Relaxed structures from a DFT study of gaseous VS2; name: vanadium disulfide

They can include metastable forms and fragments. An ion may have rearranged or come apart. Learned potentials proposed many of the starting structures.

The neutral form of VS2 (2 S and 1 V atoms, doublet), relaxed in ωB97X-D3(BJ):
3
pbc="F F F"
V -0.191 -0.604 0.363
S 1.668 0.152 0.4
S -1.477 0.451 -0.763

The cation of VS2 (2 S and 1 V atoms, charge +1, triplet), relaxed in ωB97X-D3(BJ):
3
pbc="F F F"
V -0.356 -1.125 0.671
S 1.105 0.471 0.003
S -0.749 0.655 -0.673

The anion of VS2 (2 S and 1 V atoms, charge -1, triplet), relaxed in ωB97X-D3(BJ):
3
pbc="F F F"
V -0.137 -0.42 0.257
S 1.895 0.023 0.542
S -1.757 0.397 -0.798
